Relaxed surfaces of Ce3GeTe2 (C2/m)

Miller indices refer to the conventional cell with roughly a = 7.8 Å, b = 13.5 Å, c = 7.9 Å, beta = 109.2°. A slab's termination, or an adsorbate's site, needn't be the most stable one. Unless it was free, the lattice is the bulk crystal's, which may come from another functional.

A (10-1) slab (24 Ce, 8 Ge and 16 Te atoms, net moment 4.9 μB), relaxed in r2SCAN:
48
Lattice="9.0519 0 0 0 13.4292 0 0 0 25.4076" pbc="T T F"
Te 6.803 6.715 7.704
Te 2.276 2.171 7.814
Te 2.297 6.715 7.753
Te 2.276 11.258 7.814
Ce 4.755 0 8.029
Ce 8.832 0 7.999
Ge 6.785 2.244 8.006
Ce 4.645 4.34 8.007
Ce 4.645 9.089 8.007
Ge 6.785 11.186 8.006
Ce 8.986 4.366 8.186
Ce 8.986 9.063 8.186
Ce 6.87 2.343 11.015
Ce 2.042 6.715 11.046
Ce 6.87 11.087 11.015
Te 0.005 0 11.137
Te 4.511 0 11.141
Ge 0.002 4.466 11.128
Te 4.524 4.561 11.134
Ce 7.009 6.715 11.073
Te 4.524 8.868 11.134
Ge 0.002 8.963 11.128
Ce 2.179 2.342 11.23
Ce 2.179 11.087 11.23
Ce 0.058 4.373 14.177
Ce 0.058 9.057 14.177
Ce 4.28 0 14.334
Ge 2.234 2.249 14.28
Te 6.765 2.153 14.274
Te 2.231 6.715 14.271
Te 6.777 6.715 14.267
Ge 2.234 11.181 14.28
Te 6.765 11.276 14.274
Ce 0.194 0 14.362
Ce 4.418 4.372 14.393
Ce 4.418 9.057 14.393
Ce 2.303 2.349 17.221
Ce 2.303 11.08 17.221
Ce 6.643 2.374 17.4
Ge 4.503 4.471 17.401
Ce 2.457 6.715 17.409
Ce 6.534 6.715 17.379
Ge 4.503 8.958 17.401
Ce 6.643 11.055 17.4
Te 9.013 4.543 17.594
Te 9.013 8.886 17.594
Te 4.486 0 17.704
Te 8.991 0 17.655

A (131) slab (24 Ce, 8 Ge and 16 Te atoms, net moment 9.1 μB), relaxed in r2SCAN:
48
Lattice="10.0838 0 0 4.0967 12.0661 0 0 0 25.4311" pbc="T T F"
Te 9.107 7.032 7.733
Te 7.058 0.997 7.828
Te 5.104 5.004 7.757
Te 13.092 9.052 7.842
Ce 0.183 0.083 8.005
Ce 3.857 1.914 8.035
Ge 1.037 3.008 8.014
Ce 2.015 5.845 8.022
Ce 9.954 10.12 8.028
Ge 7.116 11.065 8.019
Ce 8.224 3.956 8.202
Ce 6.103 8.184 8.205
Ce 10.968 3.066 11.02
Ce 7.1 10.922 11.032
Ge 8.085 4.022 11.142
Ce 5.25 5.115 11.067
Te 2.054 6.034 11.146
Ce 8.947 6.951 11.097
Ge 6.105 8.038 11.144
Te 10.207 10.037 11.13
Te 4.098 12.061 11.142
Ce 7.096 1.142 11.238
Te 4.003 2.033 11.166
Ce 3.226 8.996 11.231
Ce 8.095 3.892 14.194
Ce 5.978 8.104 14.2
Ge 7.106 1.012 14.289
Te 1.104 3.001 14.265
Te 5.106 5.039 14.289
Te 9.081 7.063 14.301
Ge 3.099 9.062 14.287
Ce 10.34 10.15 14.334
Te 7.15 11.066 14.285
Ce 4.223 1.968 14.411
Ce 2.104 6.179 14.399
Ce 14.037 11.985 14.364
Ce 6.967 1.078 17.229
Ce 3.101 8.916 17.227
Ge 4.07 2.026 17.417
Ce 1.25 3.12 17.396
Ce 4.924 4.951 17.426
Ge 2.088 6.035 17.412
Ce 9.334 6.98 17.403
Ce 7.189 11.256 17.409
Te 8.133 4.037 17.603
Te 6.196 8.049 17.589
Te 10.087 0.03 17.674
Te 10.18 10.068 17.698

A (130) slab (36 Ce, 12 Ge and 24 Te atoms, net moment 16.4 μB), relaxed in r2SCAN:
72
Lattice="7.8457 0 0 -0.1565 25.8189 0 0 0 27.1863" pbc="T T F"
Te 3.514 19.908 7.768
Te 6.36 2.937 7.856
Te 0.957 11.439 7.904
Ce 3.824 1.589 8.933
Ce 6.352 9.723 8.912
Ce 7.694 14.194 8.942
Ce 5.013 5.571 8.986
Ce 0.984 18.471 9.015
Ce 2.211 22.437 8.956
Te 1.158 25.422 9.519
Te 5.103 12.579 9.617
Ge 3.895 8.237 9.791
Ge 6.474 16.758 9.815
Ge 2.627 4.014 9.864
Ge 7.717 21.099 9.889
Ce 5.212 19.482 10.469
Ce 1.422 6.662 10.607
Ce 0.11 2.45 10.669
Ce 2.61 10.841 10.655
Ce 4.029 15.326 10.909
Ce 6.622 23.72 10.948
Te 5.247 0.742 11.608
Te 6.495 5.154 11.717
Te 7.78 9.426 11.702
Te 1.246 13.658 11.668
Te 3.821 22.31 11.654
Te 2.5 18.043 11.76
Ce 5.034 8.005 12.537
Ce 3.727 3.469 12.596
Ce 7.578 16.368 12.579
Ce 1.071 20.9 12.64
Ce 6.265 12.209 12.703
Ce 2.287 25.102 12.679
Ge 1.244 1.958 13.516
Ge 3.823 10.602 13.542
Te 2.567 6.286 13.609
Ge 5.147 14.864 13.645
Te 6.403 19.179 13.578
Ge -0.119 23.507 13.67
Ce 6.684 0.363 14.507
Ce 0.054 4.565 14.546
Ce 2.706 13.257 14.483
Ce 1.393 9.097 14.607
Ce 3.936 17.46 14.649
Ce 5.244 21.996 14.59
Te 6.471 7.422 15.427
Te 5.15 3.156 15.532
Te 7.725 11.808 15.518
Te 1.191 16.04 15.485
Te 2.476 20.312 15.469
Te 3.724 24.723 15.578
Ce 2.349 1.745 16.238
Ce 4.942 10.14 16.277
Ce 6.361 14.625 16.532
Ce 1.015 23.016 16.518
Ce 7.549 18.804 16.579
Ce 3.759 5.983 16.717
Ge 1.254 4.367 17.297
Ge 6.344 21.452 17.323
Ge 2.497 8.707 17.371
Ge 5.075 17.229 17.396
Te 3.868 12.886 17.569
Te 7.813 0.043 17.667
Ce 6.76 3.029 18.231
Ce 0.141 6.995 18.171
Ce 1.277 11.272 18.245
Ce 3.957 19.894 18.201
Ce 2.619 15.742 18.275
Ce 5.147 23.876 18.253
Te 0.168 14.026 19.282
Te 2.611 22.528 19.331
Te 5.457 5.558 19.418

A (111) slab (18 Ce, 6 Ge and 12 Te atoms, net moment 6.9 μB), relaxed in r2SCAN:
36
Lattice="7.7612 0 0 2.5616 11.6335 0 0 0 27.09" pbc="T T F"
Te 2.686 1.14 7.713
Ge 7.835 7.014 7.998
Ce 6.635 9.72 7.995
Ce 1.176 4.162 8.092
Te 3.906 5.205 9.103
Te 9.118 11.04 9.226
Ce 2.409 8.017 9.325
Ce 5.124 2.259 9.546
Ge 7.733 3.449 10.65
Ce 6.553 6.269 10.571
Ce 1.384 0.741 10.68
Te 5.099 9.257 10.681
Ce 2.538 4.472 12.035
Ge 3.871 1.728 12.136
Te 9.07 7.564 12.182
Ce 7.628 10.558 12.235
Ce 6.393 2.882 13.354
Te 0 0 13.545
Te 5.161 5.817 13.545
Ce 3.93 8.752 13.736
Ce 2.694 1.075 14.855
Te 1.253 4.069 14.908
Ge 6.452 9.905 14.954
Ce 7.785 7.161 15.055
Te 5.224 2.377 16.409
Ge 2.59 8.184 16.44
Ce 8.938 10.893 16.41
Ce 3.77 5.365 16.519
Ce 5.199 9.374 17.544
Ce 7.914 3.617 17.765
Te 1.205 0.593 17.864
Te 6.417 6.429 17.987
Ce 9.146 7.471 18.998
Ce 3.688 1.913 19.095
Ge 2.488 4.62 19.092
Te 7.637 10.493 19.377
